Crystal record: Cr3Al2C2 (Cmmm)

Cr3Al2C2 was derived from Cr3Al2B2 (Cmmm; itself a constructed crystal) by replacing B by C.

Method
We optimised the atoms and lattice with plane-wave PBEsol in VASP, keeping the symmetry. We then ran r2SCAN (VASP) on the result. For comparison we relaxed it with the machine-learned potential PET-OMat-S.

Computing times, on virtual CPUs of a shared Intel Xeon server
Method | k-points | One run
PBEsol (VASP) | 13×14×13 | not given
r2SCAN (VASP) | 13×14×13 | not given
PET-OMat-S | n/a | under 1 s on 1 CPU
PBEsol+DMFT (w2dynamics) | 12×12×12 | 13 min on 8 CPUs
One run is the wall time to compute the 7-atom cell from scratch, at fixed geometry with those k-points, plus any analysis of its bands, orbitals and charges, which differs between methods. DMFT's k-points and times are for primitive cells, which can have fewer atoms, and one run covers its bands and all the iterations of its loop.

A machine-learned potential finds that this structure, once disturbed, distorts and gains at least 142 meV per atom. The formation energy's elemental references include diamond-cubic C. The density of states is a broadened average over interpolated bands, and can be 20% or more from the value at the Fermi level itself. Bulk Cr3Al2C2 was computed with parallel spins. At its relaxed geometry under PBEsol, one antiparallel start ends about 15 meV per magnetic atom lower, so the moment, gap and stability given are not the ground state's.

Properties
Method | Formation energy (eV/atom) | Spin moment per atom (μB) | Volume per atom (Å³) | Density of states at E_F (states/eV per atom)
PBEsol | 0.215 | 0.29 | 10.71 | 0.83
PET-OMat-S | 0.189 | n/a | 11.23 | n/a
r2SCAN | n/a | 0.78 | n/a | 0.51

It has no band gap in PBEsol, and the states at the Fermi level are mainly Cr d. Dynamical mean-field theory (PBEsol+DMFT in w2dynamics; U = 4.5 eV and J = 0.7 eV on Cr d) describes the paramagnet at 600 K. Such results depend on U and J. The paramagnet is a bad metal, in which d electrons of Cr scatter too strongly to form quasiparticles, so it has no mass enhancement. It has unscreened d moments of up to 2.0 μB.

Stability
At 0 K, PET-OMat-S finds it unstable, with imaginary vibration at the zone centre (down to 230i cm⁻¹). In PBEsol it is unstable against its elements.

Structure
The crystal is orthorhombic (Cmmm). Its primitive cell in JSON:
{"lattice_angstrom": [[0.4588, -2.7128, 0.0], [0.0, 0.0, 2.7751], [-9.4554, -2.9944, 0.0]], "species": ["C", "C", "Al", "Al", "Cr", "Cr", "Cr"], "fractional": [[0.3053, 0.5, 0.3893], [0.6947, 0.5, 0.6107], [0.4154, 0.5, 0.1692], [0.5846, 0.5, 0.8308], [0.0, 0.0, 0.0], [0.187, 0.0, 0.626], [0.813, 0.0, 0.374]]}